Relaxed structures: amorphous Al32B31Si25Zr12 oxide

A learned potential made each cell by melting and quenching, and DFT then relaxed it at 0 K.

A cell of the glass, with its volume free (Al12B12O64Si9Zr5), relaxed in r2SCAN+rVV10:
102
Lattice="10.9308 0 0 0 10.9308 0 0 0 10.9308" pbc="T T T"
Al 8.755 8.217 0.121
O 0.292 1.434 0.178
O 1.399 5.29 0.227
Zr 7.583 0.879 0.35
Al 2.484 8.506 0.328
O 7.492 9.425 0.518
O 3.842 3.808 0.571
O 10.302 7.196 0.568
O 3.348 6.853 0.818
O 1.344 9.781 0.847
Al 5.686 3.347 0.886
Si 1.292 0.467 0.982
O 2.815 0.963 0.951
O 6.128 5.035 1.037
O 9.595 4.971 1.123
O 8.124 6.921 1.154
O 7.525 2.704 1.302
O 9.066 0.388 1.475
B 9.486 6.304 1.498
Al 3.2 2.536 1.593
B 6.773 9.571 1.696
O 6.235 10.855 1.822
Al 8.778 3.737 1.974
B 3.797 7.313 2.047
O 4.888 2.332 2.229
O 1.605 2.882 2.191
O 3.12 8.504 2.281
Zr 6.657 6.171 2.417
O 0.723 0.451 2.609
O 10.143 2.722 2.641
O 6.677 8.61 2.666
Al 9.948 0.937 2.832
B 0.508 3.309 2.786
O 4.749 6.742 2.776
O 9.803 6.669 2.841
Al 5.515 0.931 3.153
O 7.825 4.595 3.217
Zr 2.003 9.84 3.309
O 4.012 0.085 3.555
O 2.916 4.629 3.646
O 0.39 8.784 3.615
O 0.525 4.365 3.66
B 1.639 5.155 3.688
O 1.448 6.492 3.768
Si 10.909 7.238 3.829
O 6.884 1.925 4.031
O 8.984 0.683 4.259
B 7.655 0.759 4.342
O 5.539 4.521 4.361
Al 6.735 8.916 4.436
O 6.736 10.665 4.449
Al 7.059 3.656 4.502
Si 4.034 4.786 4.798
B 3.591 0.245 4.887
O 8.099 8.002 4.975
O 5.351 8.202 5.177
O 2.531 10.335 5.163
O 10.31 7.084 5.33
O 3.853 6.299 5.418
O 4.177 1.221 5.609
B 9.147 7.683 5.75
O 7.952 3.815 5.926
B 4.789 7.235 5.881
O 3.532 3.934 6.108
O 1.799 1.471 6.839
Al 3.343 2.251 6.764
B 8.894 3.392 6.782
O 9.044 2.063 7.127
O 9.215 7.974 7.099
O 5.007 6.993 7.227
O 9.752 4.315 7.341
O 1.689 7.079 7.29
O 8.056 10.501 7.385
Zr 2.96 5.595 7.536
O 0.669 9.85 7.455
O 6.592 1.793 7.841
Si 1.373 0.338 7.881
Si 8.058 1.074 7.94
O 1.453 4.329 7.908
B 5.418 8.137 7.975
O 4.442 9.082 8.012
Zr 0.228 8.074 8.064
Al 8.164 8.963 8.15
O 4.109 2.462 8.313
Si 10.885 4.34 8.485
O 6.648 8.218 8.477
O 0.252 1.005 8.83
O 2.656 10.834 8.796
Si 5.404 1.793 8.949
O 10.657 5.875 9.167
Si 4.023 10.089 9.223
O 3.632 5.66 9.301
O 5.226 0.228 9.413
O 8.434 1.001 9.528
O 9.307 8.654 9.472
O 10.674 3.205 9.63
B 0.087 1.89 9.827
O 1.304 7.739 10.014
O 5.96 2.381 10.361
Si 0.463 6.403 10.544
O 3.854 9.228 10.541
Al 3.149 5.282 10.909

A cell of the glass, with its volume free (Al12B12O64Si10Zr4), relaxed in r2SCAN+rVV10:
102
Lattice="11.0316 0 0 0 11.0316 0 0 0 11.0316" pbc="T T T"
Si 1.965 2.272 0.098
Si 4.566 3.609 0.137
Al 1.082 7.058 0.081
O 2.985 3.524 0.23
O 5.972 0.442 0.288
Al 8.536 3.462 0.44
Si 5.446 9.87 0.586
O 2.602 0.987 0.811
O 0.62 2.74 0.781
B 9.768 8.249 0.792
O 6.449 6.855 1.038
Si 2.54 10.411 1.009
O 2.439 6.75 1.094
Al 0.133 4.33 1.278
O 0.004 7.957 1.314
O 5.238 2.906 1.394
O 4.078 10.024 1.4
O 7.863 2.203 1.528
O 8.736 8.018 1.632
O 6.554 9.38 1.65
Al 6.234 1.558 1.687
O 9.525 4.163 1.669
Si 7.17 7.917 2.016
O 1.577 9.987 2.193
O 1.373 4.835 2.603
Si 2.31 6.323 2.614
Al 0.634 8.721 2.88
Al 8.189 2.261 3.232
O 3.681 5.946 3.343
O 6.729 1.139 3.363
O 1.448 7.332 3.519
O 6.918 7.513 3.536
B 1.291 4.022 3.817
O 9.661 1.55 3.948
O 10.611 9.571 4.023
O 1.271 1.082 4.202
O 0.014 3.821 4.176
Al 10.813 0.244 4.364
O 8.35 3.568 4.371
O 4.457 1.072 4.512
O 2.401 3.622 4.473
Si 5.942 0.524 4.707
O 6.147 9.973 4.815
Si 9.801 3.061 4.851
Zr 3.698 5.234 5.187
Zr 2.707 1.371 5.393
O 5.138 3.995 5.436
Zr 6.674 8.159 5.404
O 8.518 8.213 5.908
O 6.706 1.214 5.97
O 2.772 10.545 6.049
O 10.506 0.07 6.145
O 5.367 6.373 6.198
O 3.723 8.04 6.311
O 1.119 8.454 6.335
Zr 10.289 9.066 6.344
O 10.011 2.783 6.38
O 2.339 5.336 6.655
Al 6.02 4.641 6.812
Si 2.55 9.099 6.75
B 4.729 7.411 7.138
B 6.312 1.469 7.24
Al 10.72 1.464 7.224
O 1.466 1.76 7.222
O 5.845 8.333 7.42
O 5.976 2.802 7.574
O 7.47 5.211 7.572
O 3.596 2.391 7.848
B 1.731 5.151 7.868
O 0.437 4.872 8.065
O 6.219 0.574 8.246
O 4.748 4.543 8.2
B 2.314 2.061 8.276
O 10.015 9.195 8.273
O 2.591 9.441 8.344
B 4.756 3.074 8.377
O 4.225 6.836 8.361
B 3.836 5.568 8.577
B 7.862 5.9 8.643
O 9.867 1.361 8.706
O 2.597 5.176 8.982
O 9.094 6.084 9.107
Al 6.379 8.403 9.078
O 7.872 9.191 9.283
Al 10.426 5.012 9.415
B 9.199 9.028 9.353
O 1.843 1.974 9.529
B 9.204 2.224 9.453
O 6.781 6.608 9.459
B 2.053 8.958 9.505
O 1.422 7.77 9.593
Al 6.379 1.318 9.795
O 5.083 2.677 9.811
O 9.68 3.455 9.942
O 7.96 1.999 10.033
O 5.318 9.072 10.26
O 9.807 8.709 10.563
O 2.161 9.76 10.626
O 4.888 5.167 10.848
O 7.345 4.558 10.921
O 0.217 5.509 10.936
Si 6.39 5.8 10.885

A cell of the glass, with its volume free (Al12B12O64Si9Zr5), relaxed in r2SCAN+rVV10:
102
Lattice="11.1144 0 0 0 11.1144 0 0 0 11.1144" pbc="T T T"
O 6.438 5.379 0.041
O 0.549 9.404 0.013
O 3.752 4.536 0.123
O 10.946 0.564 0.169
O 2.437 0.662 0.288
O 8.548 2.004 0.535
O 1.303 2.999 0.543
O 0.705 6.522 0.57
B 10.949 10.261 0.693
Si 1.142 1.407 0.853
Zr 5.13 9.775 0.861
Zr 11.054 4.794 1.008
O 7.021 10.581 1.11
Al 2.852 3.665 1.269
B 6.667 5.172 1.311
O 4.704 7.91 1.403
O 6.038 2.084 1.615
Si 7.579 2.488 1.679
O 7.656 4.2 1.767
O 10.275 10.053 1.845
O 4.461 11.093 2.143
O 1.822 4.784 2.244
O 3.585 2.531 2.324
O 0.821 1.206 2.4
O 6.058 5.777 2.37
Si 4.791 1.504 2.534
O 9.747 5.834 2.501
O 10.31 3.428 2.606
Si 4.935 6.926 2.635
B 2.231 5.943 2.771
O 3.517 6.229 3.021
Al 8.898 4.382 3.14
O 8.163 2.342 3.233
O 1.282 6.863 3.316
Si 10.03 9.948 3.45
Zr 10.568 1.758 3.733
Al 10.555 6.804 3.676
O 8.848 11.025 3.745
O 5.437 7.785 3.912
O 9.983 8.407 3.886
O 5.314 1.449 4.086
O 2.23 8.819 4.324
O 0.126 10.725 4.286
B 1.907 7.559 4.463
O 8.457 4.728 4.815
Zr 7.564 1.103 4.909
O 0.716 2.69 4.876
B 5.854 7.153 5.07
O 5.771 5.809 5.169
O 10.839 5.781 5.158
Al 1.324 9.919 5.291
Al 4.747 2.219 5.614
Al 6.845 4.568 5.634
O 1.877 6.798 5.588
O 6.398 2.879 5.75
O 3.244 3.056 5.681
O 9.323 1.655 5.75
B 0.983 5.762 5.766
O 6.903 10.63 5.82
Si 1.705 3.169 6.067
O 6.351 7.963 6.056
O 4.397 9.724 6.115
O 2.397 11.013 6.221
Al 9.397 5.151 6.429
B 3.827 10.926 6.364
O 1.374 4.699 6.487
O 0.419 9.126 6.536
Si 5.981 9.482 6.493
O 4.491 0.909 6.728
O 7.649 4.941 7.134
B 10.616 9.809 7.248
Al 10.286 1.916 7.265
O 1.12 2.213 7.305
O 9.745 6.606 7.3
O 10.929 0.094 7.434
O 10.003 3.744 7.367
Al 1.54 0.539 7.674
O 9.508 9.258 7.79
O 6.106 9.535 8.098
B 7.056 4.395 8.287
O 5.69 4.437 8.369
Si 9.277 7.707 8.362
O 7.687 7.508 8.639
O 3.052 5.71 8.684
B 2.346 6.714 8.914
O 9.77 1.887 9.026
O 2.312 0.148 9.092
Al 9.508 3.672 9.099
Si 6.405 8.324 9.134
O 7.812 3.842 9.23
O 1.637 7.703 9.239
O 5.157 7.378 9.452
O 10.01 7.583 9.768
Zr 4.854 5.42 9.868
B 2.915 11.1 10.284
O 10.284 4.379 10.44
O 4.022 10.329 10.448
O 8.631 10.574 10.388
Al 9.36 1.014 10.487
Al 0.399 7.777 10.533
O 6.739 9.079 10.565
B 7.57 10.125 11.069

A cell of the glass, with its volume free (Al13B11O64Si10Zr4), relaxed in r2SCAN+rVV10:
102
Lattice="11.0188 0 0 0 11.0188 0 0 0 11.0188" pbc="T T T"
O 1.721 4.595 0.04
Al 9.665 9.174 0.062
Si 3.231 5.373 0.219
O 10.03 10.947 0.201
O 8.599 4.941 0.262
Al 3.977 8.355 0.298
O 5.765 8.38 0.371
Si 7.177 5.548 0.684
O 10.622 3.667 1.102
O 7.456 7.005 1.344
B 6.828 8.224 1.274
Si 1.03 4.199 1.551
O 0.734 1.079 1.653
O 6.357 4.619 1.674
O 3.587 5.151 1.76
O 3.386 8.971 1.787
O 10.135 9.064 1.841
O 7.188 9.257 2.049
Al 10.501 10.983 1.988
O 1.977 3.048 2.152
B 1.66 1.722 2.342
Al 4.854 4.16 2.38
O 0.852 5.401 2.592
O 4.987 2.415 2.653
B 4.292 9.228 2.745
O 8.927 0.296 2.756
O 4.741 10.441 3.121
Al 4.192 1.02 3.347
O 2.45 1.068 3.278
O 8.044 2.58 3.303
B 8.152 1.245 3.368
O 4.876 8.107 3.388
Si 10.482 8.807 3.436
Al 7.62 9.94 3.563
O 0.264 10.221 3.626
O 0.249 7.507 3.927
O 10.984 2.15 4.142
O 5.061 4.561 4.112
Si 1.039 6.083 4.059
O 7.177 0.592 4.165
O 9.057 8.912 4.266
Zr 6.359 2.768 4.418
O 2.571 6.27 4.441
B 5.576 8.083 4.537
O 6.726 8.789 4.819
Zr 1.027 0.688 4.978
O 4.701 1.462 5.041
Al 4.076 5.708 4.994
O 0.345 5.14 5.23
Al 0.103 3.356 5.366
O 5.052 7.208 5.515
O 2.868 0.109 5.786
O 1.659 2.642 5.927
O 7.161 3.687 5.862
Al 8.313 8.409 5.882
B 3.829 1.007 6.005
O 10.629 0.375 6.303
O 9.396 6.925 6.431
O 3.781 4.714 6.525
O 9.949 3.531 6.668
O 7.223 7.174 6.907
O 8.576 9.772 6.897
Al 2.653 3.404 7.128
B 8.313 6.388 7.098
O 3.895 1.742 7.211
Al 8.259 3.549 7.182
Al 5.545 7.61 7.238
Si 9.899 10.514 7.438
B 4.597 5.166 7.592
Zr 10.719 5.408 7.565
O 8.481 5.265 7.846
O 10.992 9.389 7.822
O 1.4 4.375 7.953
O 4.559 6.437 7.985
O 5.718 9.107 8.005
O 5.397 4.228 8.15
O 0.664 6.949 8.24
O 7.642 2.391 8.259
B 3.192 1.441 8.406
O 9.585 0.396 8.748
O 2.936 0.222 8.832
O 2.715 2.638 8.854
Si 0.692 8.428 8.886
O 2.217 8.979 9.038
B 6.914 1.96 9.307
B 3.081 9.976 9.314
Al 1.149 3.454 9.511
O 10.506 4.341 9.546
O 6.65 0.64 9.563
Zr 6.377 9.739 9.729
Si 5.61 4.274 9.768
O 0.487 1.874 9.882
Si 10.097 1.136 10.086
O 6.282 2.877 10.159
O 4.123 9.71 10.16
O 4.112 4.362 10.35
O 6.379 5.613 10.266
O 10.975 8.405 10.301
O 8.125 9.034 10.307
O 9.06 2.318 10.586
O 3.24 6.888 10.793
Si 9.632 3.821 10.851

A cell of the glass, with its volume free (Al12B12O64Si9Zr5), relaxed in r2SCAN+rVV10:
102
Lattice="10.8151 0 0 0 10.8151 0 0 0 10.8151" pbc="T T T"
O 10.771 9.222 0.32
B 7.003 0.832 0.356
O 8.202 7.967 0.424
O 0.125 1.837 0.452
O 6.2 1.937 0.493
Si 2.86 0.373 0.591
B 10.574 5.778 0.633
O 5.365 6.352 0.572
O 10.279 4.423 0.749
O 4.219 10.394 0.786
O 3.18 4.684 1.113
O 7.96 0.445 1.232
O 7.65 5.054 1.251
Al 9.623 8.247 1.304
O 10.362 6.61 1.718
Al 4.46 5.617 1.79
O 1.94 0.579 1.919
B 4.69 9.749 1.898
Si 0.613 1.532 2.007
B 6.864 4.25 2.046
O 4.38 8.466 2.016
Al 9.052 4.256 2.114
Al 8.809 0.007 2.646
O 0.98 3.006 2.6
O 5.601 4.435 2.553
O 7.636 3.33 2.746
O 5.398 10.533 2.789
O 10.25 0.908 2.856
O 9.351 9.082 2.857
O 3.913 6.46 3.25
B 4.457 7.91 3.338
O 1.252 7.633 3.379
Al 0.238 6.185 3.487
O 9.811 4.81 3.564
B 1.562 3.49 3.723
O 5.843 7.837 3.714
O 1.621 4.877 3.908
O 7.766 10.813 4.048
Si 6.144 0.265 4.069
O 3.636 8.696 4.216
O 5.807 1.823 4.436
O 2.152 2.606 4.588
Zr 6.14 3.833 4.632
Al 3.117 5.66 4.632
Si 2.159 8.21 4.596
Al 9.346 8.504 4.559
O 9.89 6.888 4.674
O 7.164 5.879 4.836
Al 8.907 5.357 5.116
Si 6.511 7.385 5.076
O 4.259 4.501 5.235
O 8.152 3.633 5.281
O 1.4 9.495 5.271
O 7.744 8.443 5.366
O 2.347 6.896 5.586
O 5.908 10.407 5.552
B 2.685 2.617 5.84
O 9.744 9.634 5.933
Al 7.81 10.188 6.082
O 7.893 1.228 6.319
O 3.721 1.88 6.287
O 10.315 2.579 6.315
O 5.501 7.419 6.3
Si 8.708 2.623 6.439
Si 0.477 9.58 6.59
O 5.926 3.308 6.655
Zr 5.706 1.269 6.787
O 9.257 5.479 6.825
O 2.151 3.484 6.863
O 0.95 8.294 7.484
Al 0.534 3.191 7.553
O 0.608 10.776 7.633
Zr 4.209 3.799 7.687
O 3.409 8.114 7.742
Si 4.832 7.269 7.77
B 2.127 7.628 7.804
O 7.087 10.263 7.761
O 8.319 3.24 7.906
O 4.459 5.684 7.863
Si 8.969 4.734 8.214
O 5.044 1.9 8.555
O 1.852 6.506 8.605
O 10.477 4.266 8.74
O 0.638 2.111 8.927
O 5.895 7.663 8.897
B 7.615 10.603 8.983
O 8.975 10.788 9.147
O 8.102 5.498 9.296
Zr 0.023 0.339 9.485
B 1.345 6.83 9.806
O 4.291 3.906 9.901
O 6.77 0.082 10.006
O 1.939 4.104 10.023
Al 0.387 3.38 10.242
Al 4.846 2.227 10.262
O 0.206 6.256 10.284
Zr 6.934 6.747 10.383
O 1.867 10.265 10.405
O 1.908 7.89 10.524
O 3.232 1.722 10.695
B 3.115 4.243 10.656
B 1.259 9.036 10.783

A cell of the glass, with its volume free (Al12B12O64Si10Zr4), relaxed in r2SCAN+rVV10:
102
Lattice="10.6952 0 0 0 10.6952 0 0 0 10.6952" pbc="T T T"
O 5.989 4.46 0.026
Zr 8.63 8.089 0.008
O 1.648 3.273 0.09
B 0.895 4.413 0.059
Zr 4.739 8.971 0.078
O 7.4 6.717 0.574
Si 5.975 5.922 0.675
O 2.175 0.392 0.79
O 4.249 2.422 0.81
O 10.35 1.632 0.93
Zr 1.26 9.107 1.011
O 0.423 5.1 1.106
O 1.899 7.204 1.144
Al 1.482 1.904 1.246
O 9.772 8.295 1.795
O 5.727 0.085 1.939
B 4.83 2.689 1.986
O 4.618 8.455 1.955
Si 1.408 6.024 2.088
B 6.667 1.107 2.171
O 7.991 0.907 2.346
Al 9.248 2.093 2.332
O 6.122 2.357 2.318
O 5.664 5.772 2.258
O 8.774 3.751 2.531
O 2.628 5.105 2.558
O 1.476 2.553 2.838
Si 5.262 9.556 2.933
O 4.158 3.342 3.004
O 1.61 9.391 2.952
B 3.652 4.56 3.209
O 8.614 6.373 3.212
Si 9.825 7.442 3.245
O 0.469 6.515 3.278
B 5.739 5.339 3.526
Si 8.388 4.828 3.649
O 6.565 9.074 3.705
O 4.035 10.045 3.874
O 10.205 1.934 3.978
B 0.845 2.48 3.995
O 6.809 4.825 4.143
O 4.445 5.323 4.167
Si 2.678 9.168 4.173
O 2.976 7.606 4.344
O 9.883 8.292 4.59
O 6.316 0.877 5.044
O 9.24 4.438 4.995
O 10.442 0.016 5.249
O 1.31 2.767 5.243
Al 6.728 9.826 5.238
B 9.973 1.256 5.267
Al 3.342 6.267 5.325
O 2.139 4.994 5.357
B 5.573 1.789 5.5
O 2.176 9.702 5.623
Si 9.746 9.337 5.831
B 1.989 3.792 5.899
O 4.923 2.738 6.018
O 8.223 9.722 6.018
O 9.395 1.884 6.305
B 9.096 4.791 6.293
O 5.668 8.97 6.298
O 3.661 0.622 6.605
O 8.527 5.995 6.625
B 2.765 10.318 6.691
O 3.964 6.527 6.907
O 2.487 3.449 7.164
O 10.384 8.878 7.221
O 9.538 3.996 7.342
Al 3.82 2.14 7.421
B 9.637 2.613 7.456
Si 6.154 8.9 7.793
O 2.348 9.911 7.95
Si 7.82 6.295 8.065
O 6.558 5.337 8.246
O 7.377 7.861 8.21
O 1.503 7.222 8.315
O 6.71 10.356 8.317
Al 0.862 9.001 8.482
O 9.928 2.069 8.658
O 5.102 2.675 8.65
Zr 3.495 6.885 8.703
O 4.875 8.441 8.684
O 2.705 1.841 8.935
Al 2.304 3.59 9.013
Al 5.398 4.358 9.091
Al 0.13 6.494 9.149
O 3.627 4.836 9.154
O 9.062 6.334 9.176
O 0.853 4.872 9.438
Al 2.598 0.147 9.623
O 0.72 10.459 9.642
Si 7.286 10.625 9.805
O 4.405 0.133 9.927
Al 10.12 0.917 9.937
O 10.645 8.076 10.02
O 8.881 10.353 9.991
Al 5.116 1.71 10.159
O 2.731 8.909 10.229
O 6.827 1.338 10.376
O 4.849 6.819 10.567
O 6.847 9.26 10.648
